Relaxed crystal structures

BaZn2 (Imma), relaxed in r2SCAN:
{"group": "Imma", "cell": {"a": 5.048, "b": 8.121, "c": 7.538}, "sites": [["Ba", "4e", 0, 0.25, 0.5642], ["Zn", "8h", 0, 0.0833, 0.1545]]}

BaZn2 (P6/mmm), relaxed in r2SCAN:
{"group": "P6/mmm", "cell": {"a": 4.628, "c": 4.563}, "sites": [["Ba", "1a", 0, 0, 0], ["Zn", "2d", "1/3", "2/3", 0.5]]}

BaZnGe (P63/mmc), relaxed in r2SCAN:
{"group": "P6_3/mmc", "cell": {"a": 4.423, "c": 9.784}, "sites": [["Ba", "2a", 0, 0, 0], ["Zn", "2c", "1/3", "2/3", 0.25], ["Ge", "2d", "1/3", "2/3", 0.75]]}

BaZnGa (P63/mmc), relaxed in r2SCAN:
{"group": "P6_3/mmc", "cell": {"a": 4.394, "c": 10.298}, "sites": [["Ba", "2a", 0, 0, 0], ["Zn", "2c", "1/3", "2/3", 0.25], ["Ga", "2d", "1/3", "2/3", 0.75]]}

Ba2Zn3Ga (P6/mmm), relaxed in r2SCAN:
{"group": "P6/mmm", "cell": {"a": 8.872, "c": 5.045}, "sites": [["Ba", "1a", 0, 0, 0], ["Ba", "3f", 0.5, 0, 0], ["Ga", "2d", "1/3", "2/3", 0.5], ["Zn", "6m", 0.168, 0.336, 0.5]]}

BaZnBi2 (I4/mmm), relaxed in r2SCAN:
{"group": "I4/mmm", "cell": {"a": 4.631, "c": 24.171}, "sites": [["Ba", "4e", 0, 0, 0.1189], ["Zn", "4d", 0, 0.5, 0.25], ["Bi", "4c", 0, 0.5, 0], ["Bi", "4e", 0, 0, 0.3187]]}

Ba4Zn3Ga5 (P-6m2), relaxed in r2SCAN:
{"group": "P-6m2", "cell": {"a": 8.794, "c": 5.137}, "sites": [["Ba", "1a", 0, 0, 0], ["Ba", "3j", 0.5008, 0.4992, 0], ["Ga", "1d", "1/3", "2/3", 0.5], ["Ga", "1f", "2/3", "1/3", 0.5], ["Zn", "3k", 0.1658, 0.8342, 0.5], ["Ga", "3k", 0.8322, 0.1678, 0.5]]}

BaZnGa (Pmma), relaxed in r2SCAN:
{"group": "Pmma", "cell": {"a": 4.376, "b": 5.089, "c": 7.745}, "sites": [["Ba", "2e", 0.25, 0, 0.7547], ["Ga", "2f", 0.25, 0.5, 0.0795], ["Zn", "2f", 0.25, 0.5, 0.4093]]}

BaZnGa (P6/mmm), relaxed in r2SCAN:
{"group": "P6/mmm", "cell": {"a": 4.394, "c": 10.309}, "sites": [["Ba", "2e", 0, 0, 0.2475], ["Ga", "2c", "1/3", "2/3", 0], ["Zn", "2d", "1/3", "2/3", 0.5]]}

BaZnGa (Pmma), relaxed in r2SCAN:
{"group": "Pmma", "cell": {"a": 7.624, "b": 5.115, "c": 8.843}, "sites": [["Ba", "2e", 0.25, 0, 0.879], ["Ba", "2e", 0.25, 0, 0.3726], ["Ga", "4j", 0.0823, 0.5, 0.1242], ["Zn", "4j", 0.5827, 0.5, 0.3729]]}
